Relaxed structures from a DFT study of interstitial Ti at the Frank partial of interstitial type in Si (Fd-3m)

They can include metastable forms and reference structures, such as a clean host or a free molecule. Learned potentials proposed many of the starting structures, and made any amorphous part.

The defect in the dipole's cell (Si624Ti, charge +1, net moment 3 μB), relaxed in r2SCAN:
625
Lattice="20.0514 -20.3168 -0.0005 20.2121 20.3168 -0.0013 0 0 15.3992" pbc="T T T"
Si 25.358 -12.395 0.021
Si 18.648 -9.758 0.018
Si 14.115 -9.164 0.002
Si 20.897 -9.01 0.039
Si 14.131 -6.772 0.042
Si 25.558 6.794 0.037
Si 18.797 9.021 0.039
Si 25.578 9.185 0
Si 21.045 9.771 0.017
Si 14.337 12.4 0.02
Si 25.373 -10.052 0.059
Si 27.658 -9.527 0.104
Si 27.655 -7.145 0.118
Si 20.92 -6.659 0.08
Si 29.921 -6.581 0.126
Si 23.2 -5.97 0.1
Si 16.365 -5.899 0.067
Si 29.961 -4.188 0.133
Si 23.241 -3.594 0.139
Si 16.375 -3.519 0.118
Si 11.796 -2.812 0.12
Si 18.651 -2.737 0.126
Si 21.033 2.753 0.128
Si 27.892 2.856 0.102
Si 23.311 3.533 0.118
Si 16.449 3.605 0.141
Si 23.326 5.914 0.067
Si 16.493 5.98 0.1
Si 9.777 6.559 0.133
Si 18.771 6.67 0.079
Si 12.041 7.14 0.119
Si 12.039 9.522 0.102
Si 14.322 10.056 0.059
Si 25.524 -2.871 0.17
Si 18.708 -0.365 0.194
Si 20.983 0.381 0.192
Si 14.163 2.894 0.168
Si 9.758 4.162 0.177
Si 25.513 -0.453 0.271
Si 14.173 0.473 0.28
Si 11.913 -0.296 0.426
Si 27.756 0.353 0.384
Si 8.301 -1.339 1.471
Si 31.416 1.382 1.454
Si 6.013 -1.136 1.596
Si 33.734 -1.109 1.65
Si 33.696 1.154 1.588
Si 19.749 -19.146 1.748
Si 35.843 -1.944 1.737
Si 5.955 1.125 1.654
Si 3.845 1.955 1.737
Si 37.815 1.982 1.729
Si 22.09 18.349 1.729
Si 19.943 19.159 1.746
Si 17.563 -15.993 1.833
Si 6.385 -4.767 1.839
Si 8.503 -3.635 1.839
Si 31.199 3.672 1.826
Si 33.317 4.793 1.832
Si 22.131 16.008 1.833
Si 24.118 -16.062 1.868
Si 19.758 -15.202 1.852
Si 26.442 -13.254 1.945
Si 13.084 -13.199 1.863
Si 19.755 -12.871 1.896
Si 15.267 -12.228 1.885
Si 21.99 -12.144 1.919
Si 15.272 -9.871 1.924
Si 10.808 -9.572 1.889
Si 17.5 -9.018 1.946
Si 10.854 -7.194 1.886
Si 33.332 -4.73 1.898
Si 35.627 -4.244 1.867
Si 6.362 4.738 1.897
Si 28.84 7.217 1.883
Si 22.193 9.032 1.945
Si 28.886 9.596 1.888
Si 24.421 9.891 1.922
Si 17.706 12.154 1.918
Si 24.43 12.248 1.885
Si 19.94 12.884 1.895
Si 26.613 13.224 1.864
Si 13.252 13.26 1.945
Si 19.937 15.215 1.851
Si 28.74 -10.445 2.032
Si 22.011 -9.808 1.961
Si 24.289 -9.183 1.986
Si 31.004 -7.501 2.039
Si 24.312 -6.817 2.018
Si 17.515 -6.657 1.988
Si 12.976 -6.031 1.97
Si 19.777 -5.883 2.007
Si 12.964 -3.595 2.035
Si 19.796 -3.52 2.048
Si 19.88 3.531 2.049
Si 26.72 3.624 2.018
Si 19.913 5.895 2.007
Si 26.716 6.06 1.966
Si 13.107 6.206 2.048
Si 22.175 6.671 1.987
Si 15.386 6.827 2.022
Si 8.694 7.492 2.043
Si 15.41 9.19 1.985
Si 17.684 9.819 1.96
Si 10.955 10.437 2.032
Si 26.6 -6.212 2.051
Si 26.623 -3.807 2.067
Si 28.951 -3.132 2.055
Si 22.079 -2.78 2.05
Si 15.223 -2.736 2.05
Si 22.124 -0.406 2.127
Si 17.568 0.423 2.125
Si 24.466 2.749 2.051
Si 17.593 2.799 2.068
Si 10.791 3.155 2.136
Si 13.069 3.8 2.083
Si 15.302 -0.341 2.178
Si 24.397 0.348 2.174
Si 28.887 -0.642 2.306
Si 10.877 0.718 2.425
Si 8.827 -0.07 3.334
Si 30.882 0.128 3.32
Si 5.037 -1.927 3.543
Si 34.658 1.945 3.541
Si 32.526 -1.57 3.57
Si 2.882 -1.158 3.645
Si 36.812 1.172 3.644
Si 7.155 1.595 3.573
Si 20.761 -18.343 3.677
Si 36.846 -1.141 3.658
Si 2.847 1.154 3.661
Si 18.932 18.355 3.675
Si 20.832 -16.001 3.773
Si 23.049 -15.264 3.796
Si 16.468 -15.227 3.764
Si 23.077 -12.951 3.841
Si 16.43 -12.905 3.807
Si 18.643 -12.1 3.825
Si 11.956 -10.226 3.815
Si 9.706 -6.54 3.801
Si 5.182 -4.216 3.755
Si 9.726 -4.15 3.787
Si 32.243 -3.857 3.814
Si 7.445 3.88 3.819
Si 29.99 4.188 3.781
Si 34.511 4.234 3.751
Si 29.995 6.575 3.799
Si 32.129 7.729 3.792
Si 27.739 10.251 3.814
Si 21.05 12.112 3.824
Si 27.784 12.615 3.793
Si 23.262 12.921 3.806
Si 16.616 12.959 3.839
Si 23.226 15.242 3.764
Si 16.646 15.272 3.794
Si 18.862 16.013 3.772
Si 25.357 -12.397 3.871
Si 25.37 -10.054 3.91
Si 18.645 -9.76 3.868
Si 14.117 -9.162 3.852
Si 20.894 -9.016 3.89
Si 14.132 -6.771 3.892
Si 20.912 -6.666 3.93
Si 16.366 -5.898 3.917
Si 23.326 5.914 3.915
Si 16.493 5.981 3.95
Si 18.771 6.67 3.928
Si 25.558 6.792 3.889
Si 18.797 9.021 3.888
Si 25.578 9.184 3.85
Si 21.045 9.771 3.866
Si 14.322 10.054 3.908
Si 14.338 12.397 3.868
Si 27.656 -9.532 3.955
Si 27.649 -7.153 3.974
Si 29.908 -6.572 3.974
Si 23.197 -5.997 3.953
Si 29.939 -4.184 4.026
Si 23.154 -3.622 3.992
Si 16.377 -3.519 3.969
Si 25.422 -2.964 4.043
Si 11.797 -2.812 3.97
Si 18.654 -2.736 3.98
Si 18.707 -0.365 4.043
Si 20.983 0.381 4.043
Si 21.033 2.753 3.978
Si 14.163 2.894 4.018
Si 27.908 2.885 3.953
Si 23.311 3.533 3.967
Si 16.449 3.605 3.99
Si 9.757 4.162 4.027
Si 9.777 6.559 3.983
Si 12.04 7.14 3.97
Si 12.039 9.521 3.953
Ti 27.776 -2.219 4.142
Si 25.537 -0.444 4.134
Si 14.173 0.473 4.13
Si 11.913 -0.296 4.275
Si 27.824 0.374 4.255
Si 8.301 -1.339 5.321
Si 31.389 1.365 5.33
Si 6.013 -1.136 5.445
Si 33.68 1.152 5.443
Si 33.737 -1.111 5.497
Si 5.955 1.125 5.503
Si 19.75 -19.147 5.597
Si 35.847 -1.944 5.582
Si 3.845 1.956 5.587
Si 37.816 1.981 5.579
Si 22.089 18.349 5.579
Si 19.943 19.159 5.596
Si 24.118 -16.062 5.718
Si 17.562 -15.995 5.683
Si 19.756 -15.205 5.702
Si 13.082 -13.203 5.715
Si 19.752 -12.874 5.747
Si 15.265 -12.23 5.736
Si 10.808 -9.573 5.74
Si 10.854 -7.194 5.736
Si 6.385 -4.767 5.689
Si 33.332 -4.734 5.736
Si 35.627 -4.244 5.714
Si 8.503 -3.635 5.689
Si 31.192 3.66 5.693
Si 6.362 4.738 5.748
Si 33.311 4.788 5.687
Si 28.84 7.216 5.734
Si 28.886 9.595 5.738
Si 24.43 12.248 5.734
Si 19.939 12.884 5.745
Si 26.613 13.224 5.714
Si 19.937 15.215 5.701
Si 22.131 16.008 5.683
Si 26.442 -13.253 5.795
Si 21.987 -12.149 5.769
Si 15.271 -9.873 5.775
Si 22.004 -9.815 5.813
Si 24.28 -9.195 5.839
Si 17.5 -9.019 5.797
Si 17.515 -6.657 5.839
Si 12.976 -6.031 5.82
Si 26.719 6.054 5.814
Si 22.175 6.67 5.836
Si 22.193 9.032 5.794
Si 15.409 9.19 5.835
Si 17.684 9.819 5.81
Si 24.421 9.891 5.772
Si 17.706 12.154 5.767
Si 13.253 13.257 5.79
Si 28.741 -10.446 5.885
Si 31.003 -7.496 5.887
Si 24.297 -6.834 5.882
Si 26.583 -6.245 5.912
Si 19.777 -5.884 5.861
Si 12.964 -3.595 5.885
Si 19.797 -3.52 5.905
Si 22.081 -2.781 5.942
Si 15.223 -2.736 5.901
Si 17.593 2.799 5.918
Si 24.465 2.753 5.899
Si 19.88 3.531 5.899
Si 26.724 3.613 5.885
Si 13.069 3.8 5.933
Si 19.913 5.895 5.856
Si 13.107 6.206 5.898
Si 15.386 6.827 5.871
Si 8.694 7.492 5.893
Si 10.955 10.44 5.881
Si 26.567 -3.856 6.005
Si 22.13 -0.405 5.971
Si 15.302 -0.341 6.027
Si 17.568 0.423 5.975
Si 24.404 0.357 6.036
Si 10.791 3.155 5.986
Si 28.916 -3.235 6.095
Si 28.796 -0.69 6.312
Si 10.877 0.718 6.274
Si 8.827 -0.07 7.184
Si 30.874 0.063 7.176
Si 5.037 -1.926 7.392
Si 32.549 -1.59 7.422
Si 7.155 1.595 7.423
Si 34.657 1.943 7.389
Si 20.761 -18.343 7.527
Si 2.882 -1.159 7.495
Si 36.844 -1.142 7.508
Si 2.847 1.154 7.511
Si 36.811 1.171 7.492
Si 18.93 18.354 7.525
Si 20.832 -16.001 7.623
Si 23.049 -15.264 7.646
Si 16.469 -15.227 7.614
Si 5.182 -4.216 7.604
Si 9.726 -4.15 7.637
Si 29.964 4.176 7.638
Si 34.513 4.232 7.602
Si 32.123 7.723 7.643
Si 27.783 12.615 7.643
Si 23.226 15.242 7.613
Si 16.644 15.272 7.643
Si 18.86 16.012 7.621
Si 23.078 -12.951 7.692
Si 16.43 -12.906 7.657
Si 25.357 -12.397 7.722
Si 18.643 -12.1 7.676
Si 11.954 -10.23 7.666
Si 18.646 -9.76 7.719
Si 14.115 -9.164 7.703
Si 20.895 -9.012 7.741
Si 14.131 -6.772 7.742
Si 9.706 -6.54 7.651
Si 32.27 -3.875 7.666
Si 7.445 3.88 7.669
Si 29.987 6.565 7.651
Si 25.56 6.79 7.738
Si 18.797 9.021 7.737
Si 25.579 9.183 7.699
Si 21.045 9.771 7.716
Si 27.739 10.251 7.664
Si 21.05 12.112 7.673
Si 14.337 12.4 7.718
Si 23.262 12.921 7.655
Si 16.615 12.959 7.689
Si 25.371 -10.055 7.763
Si 27.658 -9.534 7.81
Si 27.654 -7.155 7.836
Si 20.916 -6.662 7.783
Si 29.921 -6.588 7.839
Si 23.195 -5.975 7.808
Si 16.365 -5.899 7.768
Si 16.375 -3.519 7.819
Si 11.797 -2.812 7.82
Si 18.651 -2.737 7.834
Si 21.033 2.753 7.828
Si 27.89 2.847 7.824
Si 23.31 3.535 7.818
Si 16.449 3.605 7.84
Si 23.326 5.915 7.764
Si 16.493 5.98 7.799
Si 9.777 6.559 7.833
Si 18.771 6.67 7.778
Si 12.04 7.141 7.819
Si 12.038 9.523 7.803
Si 14.321 10.056 7.758
Si 23.228 -3.599 7.856
Si 25.506 -2.879 7.904
Si 18.71 -0.365 7.891
Si 20.987 0.381 7.891
Si 14.163 2.894 7.867
Si 9.758 4.162 7.877
Si 29.973 -4.198 7.954
Si 25.511 -0.457 7.993
Si 14.173 0.473 7.979
Si 11.913 -0.296 8.125
Si 27.755 0.34 8.134
Si 8.301 -1.339 9.171
Si 31.389 1.35 9.164
Si 6.013 -1.136 9.296
Si 33.678 1.149 9.29
Si 19.749 -19.147 9.447
Si 35.85 -1.945 9.436
Si 33.741 -1.112 9.354
Si 5.955 1.125 9.353
Si 3.846 1.955 9.437
Si 37.815 1.981 9.428
Si 22.089 18.349 9.429
Si 19.942 19.159 9.446
Si 17.563 -15.995 9.533
Si 6.385 -4.767 9.538
Si 8.503 -3.635 9.538
Si 31.19 3.648 9.533
Si 33.307 4.783 9.535
Si 22.131 16.008 9.532
Si 24.119 -16.062 9.568
Si 19.757 -15.204 9.552
Si 26.442 -13.254 9.646
Si 13.08 -13.207 9.564
Si 19.754 -12.873 9.596
Si 15.263 -12.232 9.586
Si 21.988 -12.146 9.619
Si 15.271 -9.874 9.624
Si 10.808 -9.573 9.589
Si 17.499 -9.019 9.647
Si 10.854 -7.194 9.586
Si 33.338 -4.735 9.602
Si 35.631 -4.245 9.568
Si 6.363 4.737 9.598
Si 28.837 7.218 9.585
Si 22.193 9.033 9.644
Si 28.885 9.596 9.588
Si 24.42 9.891 9.62
Si 17.706 12.154 9.617
Si 24.43 12.248 9.583
Si 19.94 12.884 9.594
Si 26.612 13.225 9.563
Si 13.255 13.256 9.645
Si 19.937 15.215 9.55
Si 28.741 -10.448 9.737
Si 22.008 -9.811 9.662
Si 24.284 -9.186 9.688
Si 24.304 -6.823 9.727
Si 17.514 -6.658 9.689
Si 12.975 -6.031 9.67
Si 19.776 -5.883 9.71
Si 12.963 -3.595 9.735
Si 19.879 3.531 9.748
Si 26.72 3.623 9.736
Si 19.913 5.895 9.705
Si 26.715 6.057 9.669
Si 13.108 6.206 9.747
Si 22.175 6.672 9.686
Si 15.387 6.827 9.721
Si 8.695 7.491 9.745
Si 15.41 9.19 9.684
Si 17.684 9.819 9.659
Si 10.956 10.436 9.735
Si 31.006 -7.503 9.751
Si 26.583 -6.205 9.756
Si 26.616 -3.798 9.802
Si 19.802 -3.519 9.754
Si 22.087 -2.785 9.779
Si 15.223 -2.736 9.751
Si 22.118 -0.409 9.827
Si 17.569 0.423 9.823
Si 17.592 2.799 9.767
Si 24.463 2.755 9.751
Si 10.792 3.155 9.836
Si 13.07 3.799 9.783
Si 28.888 -3.137 9.858
Si 15.302 -0.341 9.876
Si 24.381 0.359 9.885
Si 28.813 -0.694 10.119
Si 10.877 0.717 10.124
Si 8.827 -0.07 11.034
Si 30.865 0.085 11.03
Si 5.036 -1.927 11.242
Si 34.655 1.941 11.238
Si 32.536 -1.582 11.27
Si 2.881 -1.159 11.345
Si 36.809 1.171 11.341
Si 7.155 1.595 11.273
Si 20.762 -18.343 11.376
Si 36.848 -1.142 11.359
Si 2.847 1.154 11.361
Si 34.512 4.231 11.45
Si 18.933 18.354 11.376
Si 20.833 -16.001 11.472
Si 23.049 -15.263 11.496
Si 16.468 -15.228 11.463
Si 16.43 -12.906 11.506
Si 23.079 -12.95 11.541
Si 18.643 -12.099 11.525
Si 11.954 -10.231 11.515
Si 9.706 -6.54 11.501
Si 5.181 -4.216 11.454
Si 9.725 -4.15 11.486
Si 32.248 -3.868 11.517
Si 7.446 3.88 11.519
Si 29.967 4.17 11.481
Si 29.988 6.561 11.497
Si 32.122 7.721 11.492
Si 25.576 9.187 11.549
Si 27.738 10.253 11.513
Si 21.05 12.112 11.524
Si 27.783 12.617 11.493
Si 23.262 12.921 11.505
Si 16.617 12.958 11.539
Si 23.226 15.242 11.463
Si 16.65 15.271 11.494
Si 18.864 16.012 11.471
Si 25.358 -12.394 11.571
Si 25.372 -10.051 11.61
Si 18.647 -9.759 11.568
Si 14.115 -9.165 11.552
Si 20.896 -9.011 11.59
Si 14.131 -6.773 11.592
Si 20.919 -6.66 11.631
Si 16.365 -5.899 11.618
Si 23.324 5.917 11.615
Si 16.493 5.981 11.649
Si 18.772 6.67 11.628
Si 25.556 6.797 11.588
Si 18.797 9.021 11.588
Si 21.045 9.771 11.566
Si 14.323 10.054 11.608
Si 14.34 12.397 11.57
Si 27.657 -9.523 11.656
Si 27.653 -7.14 11.675
Si 29.915 -6.556 11.683
Si 23.197 -5.971 11.653
Si 29.937 -4.156 11.735
Si 23.237 -3.595 11.695
Si 16.376 -3.519 11.669
Si 25.522 -2.881 11.73
Si 11.796 -2.812 11.669
Si 18.652 -2.737 11.681
Si 18.704 -0.365 11.742
Si 20.978 0.381 11.742
Si 21.031 2.753 11.678
Si 27.893 2.837 11.664
Si 14.164 2.894 11.717
Si 23.307 3.537 11.667
Si 16.449 3.605 11.69
Si 9.758 4.161 11.727
Si 9.778 6.557 11.683
Si 12.042 7.137 11.67
Si 12.041 9.518 11.654
Si 25.518 -0.459 11.831
Si 14.174 0.473 11.829
Si 11.914 -0.296 11.974
Si 27.774 0.32 11.967
Si 8.301 -1.339 13.021
Si 31.391 1.358 13.016
Si 6.013 -1.136 13.145
Si 33.679 1.15 13.141
Si 33.739 -1.112 13.199
Si 5.955 1.125 13.203
Si 19.751 -19.147 13.296
Si 35.848 -1.944 13.284
Si 3.845 1.956 13.286
Si 37.818 1.981 13.275
Si 22.089 18.349 13.28
Si 19.942 19.159 13.297
Si 24.119 -16.062 13.418
Si 17.564 -15.994 13.382
Si 19.758 -15.203 13.401
Si 13.081 -13.205 13.413
Si 19.755 -12.872 13.445
Si 15.264 -12.23 13.435
Si 10.808 -9.572 13.438
Si 10.854 -7.194 13.435
Si 6.385 -4.767 13.388
Si 33.338 -4.733 13.439
Si 35.632 -4.244 13.414
Si 8.503 -3.635 13.388
Si 31.192 3.655 13.381
Si 6.363 4.738 13.447
Si 33.31 4.786 13.383
Si 28.838 7.218 13.43
Si 28.885 9.596 13.436
Si 24.429 12.249 13.434
Si 19.94 12.884 13.445
Si 26.613 13.225 13.414
Si 19.938 15.215 13.402
Si 22.132 16.008 13.383
Si 26.442 -13.253 13.494
Si 21.989 -12.145 13.468
Si 15.272 -9.873 13.473
Si 22.009 -9.809 13.511
Si 24.285 -9.184 13.536
Si 17.5 -9.018 13.496
Si 17.515 -6.657 13.538
Si 12.975 -6.031 13.52
Si 26.715 6.059 13.513
Si 22.175 6.671 13.537
Si 22.193 9.033 13.495
Si 15.41 9.19 13.536
Si 17.684 9.819 13.51
Si 24.42 9.892 13.472
Si 17.706 12.154 13.468
Si 13.255 13.258 13.493
Si 28.741 -10.444 13.582
Si 31.006 -7.501 13.583
Si 24.306 -6.82 13.573
Si 26.585 -6.202 13.601
Si 19.778 -5.882 13.558
Si 26.62 -3.793 13.641
Si 12.963 -3.595 13.584
Si 19.807 -3.518 13.601
Si 22.094 -2.784 13.619
Si 15.222 -2.736 13.6
Si 17.592 2.799 13.618
Si 24.463 2.755 13.597
Si 19.879 3.532 13.599
Si 26.719 3.625 13.572
Si 13.07 3.799 13.633
Si 19.913 5.895 13.557
Si 13.108 6.205 13.598
Si 15.387 6.827 13.572
Si 8.694 7.493 13.592
Si 10.956 10.437 13.579
Si 28.893 -3.133 13.685
Si 22.119 -0.408 13.673
Si 15.301 -0.341 13.727
Si 17.567 0.423 13.675
Si 24.382 0.359 13.721
Si 10.792 3.154 13.686
Si 28.816 -0.689 13.965
Si 10.878 0.717 13.974
Si 8.827 -0.07 14.883
Si 30.867 0.089 14.882
Si 5.037 -1.927 15.092
Si 32.536 -1.578 15.118
Si 7.155 1.595 15.123
Si 34.664 1.945 15.082
Si 20.761 -18.342 15.226
Si 2.882 -1.159 15.195
Si 36.843 -1.142 15.21
Si 2.846 1.154 15.211
Si 36.816 1.171 15.19
Si 18.929 18.354 15.227
Si 20.832 -16 15.322
Si 23.049 -15.263 15.345
Si 16.471 -15.226 15.312
Si 5.182 -4.216 15.304
Si 9.725 -4.15 15.336
Si 29.97 4.18 15.326
Si 34.515 4.234 15.297
Si 29.987 6.568 15.345
Si 32.124 7.724 15.34
Si 27.783 12.615 15.343
Si 23.226 15.242 15.314
Si 16.645 15.272 15.344
Si 18.861 16.012 15.322
Si 16.432 -12.904 15.355
Si 23.078 -12.95 15.39
Si 18.645 -12.098 15.374
Si 11.954 -10.229 15.364
Si 9.706 -6.54 15.351
Si 32.267 -3.867 15.363
Si 7.445 3.88 15.369
Si 27.739 10.251 15.363
Si 21.051 12.112 15.374
Si 23.262 12.921 15.356
Si 16.616 12.959 15.39
